Relaxed structures: InAs0.9375Sb0.0625/In0.8125Al0.0625Ga0.125As0.9375Sb0.0625 on InAs(001)

Each layer is strained to the substrate's lattice, and an alloy is one quasirandom cell.

Bulk In0.8125Al0.0625Ga0.125As0.9375Sb0.0625, strained in its (001) plane (1 Al, 15 As, 2 Ga, 13 In and 1 Sb atoms), relaxed in r2SCAN+rVV10:
32
Lattice="8.6069 0 0 0 8.6069 0 0 0 11.9473" pbc="T T T"
In 0.052 4.334 0.653
In 4.252 4.336 0.661
In 8.57 8.562 0.748
In 4.333 8.564 0.757
As 2.151 4.313 2.215
As 2.158 8.6 2.243
Sb 6.457 4.384 2.322
As 6.44 8.501 2.36
In 6.437 2.071 3.849
In 2.176 2.168 3.764
In 2.169 6.444 3.757
Ga 6.435 6.512 3.836
As 8.522 6.475 5.169
As 0.013 2.141 5.286
As 4.384 6.382 5.255
As 4.3 2.245 5.371
Ga 4.346 4.349 6.726
In 8.571 4.345 6.723
In 4.331 8.58 6.746
In 8.578 8.572 6.748
As 2.253 4.323 8.097
As 6.36 4.406 8.218
As 2.151 8.6 8.184
As 6.453 8.511 8.307
In 2.172 2.163 9.649
In 6.438 2.174 9.681
Al 6.434 6.442 9.673
In 2.169 6.451 9.654
As 4.392 6.474 11.084
As 8.516 6.459 11.053
As 0.007 2.135 11.168
As 4.298 2.127 11.2

A superlattice of the two layers (1 Al, 45 As, 3 Ga, 44 In and 3 Sb atoms), relaxed in r2SCAN:
96
Lattice="8.6069 0 0 0 8.6069 0 0 0 36.3595" pbc="T T T"
In 4.321 4.336 0.78
In 8.586 4.332 0.797
In 4.291 8.59 0.833
In 0.01 8.59 0.85
As 6.447 -0.001 2.346
As 2.157 4.336 2.297
As 6.447 4.313 2.334
As 2.158 8.582 2.363
In 2.167 2.172 3.816
In 6.438 2.157 3.847
In 2.154 6.442 3.886
In 6.452 6.458 3.871
As 0.007 2.159 5.322
As 4.294 2.158 5.379
As 4.306 6.453 5.403
As 8.603 6.454 5.395
In 0.003 0.035 6.872
In 4.3 0.008 6.913
In 0 4.274 6.876
In 4.302 4.299 6.918
As 2.133 0.025 8.42
As 6.473 0.027 8.414
As 2.132 4.279 8.417
As 6.474 4.277 8.412
In 2.064 6.453 9.895
In 6.543 6.452 9.888
In 2.149 2.154 9.985
In 6.457 2.156 9.979
As 4.306 2.161 11.51
As 8.603 2.157 11.505
Sb 4.305 6.444 11.517
As 8.604 6.445 11.51
In 8.595 0.004 13.019
In 4.316 0.092 13.115
In 0.003 4.293 13.051
In 4.299 4.209 13.152
As 2.125 0.029 14.56
As 6.482 0.017 14.603
As 2.122 4.267 14.634
As 6.483 4.277 14.624
In 2.146 6.486 16.068
In 6.462 6.458 16.112
In 2.116 2.11 16.161
In 6.489 2.139 16.161
As 4.304 2.11 17.641
As 0.022 6.491 17.625
As 4.284 6.478 17.597
As 8.604 2.102 17.72
In 0.076 4.326 19.112
In 4.232 4.31 19.082
In 4.316 8.579 19.199
In 8.593 8.565 19.271
As 2.18 0.008 20.74
As 2.164 4.292 20.683
Sb 6.448 4.394 20.739
As 6.423 8.497 20.811
In 2.18 6.433 22.21
In 6.433 2.083 22.279
In 2.183 2.173 22.256
Ga 6.428 6.508 22.284
As 8.522 6.47 23.61
As 8.606 2.141 23.739
As 4.388 6.379 23.712
As 4.317 2.247 23.833
Ga 4.352 4.349 25.179
In 8.568 4.346 25.173
In 4.335 8.579 25.201
In 8.574 8.568 25.196
As 2.255 4.322 26.54
As 2.15 8.6 26.635
As 6.36 4.407 26.668
As 6.454 8.51 26.762
In 2.176 2.169 28.097
In 6.435 2.178 28.131
In 2.175 6.445 28.1
Al 6.431 6.438 28.118
As 8.514 6.442 29.482
As 4.397 6.466 29.536
As 0.007 2.151 29.608
As 4.3 2.133 29.657
In 0.037 4.339 31.061
In 4.263 4.338 31.08
In 4.339 8.56 31.149
In 8.567 8.556 31.092
As 2.144 4.327 32.616
As 2.134 8.587 32.589
As 6.47 8.504 32.725
Sb 6.46 4.39 32.761
In 2.144 2.144 34.107
In 2.146 6.469 34.146
In 6.462 2.045 34.25
Ga 6.459 6.552 34.242
As 4.38 6.491 35.602
As 8.529 6.487 35.62
As 0.037 2.134 35.702
As 4.266 2.133 35.683
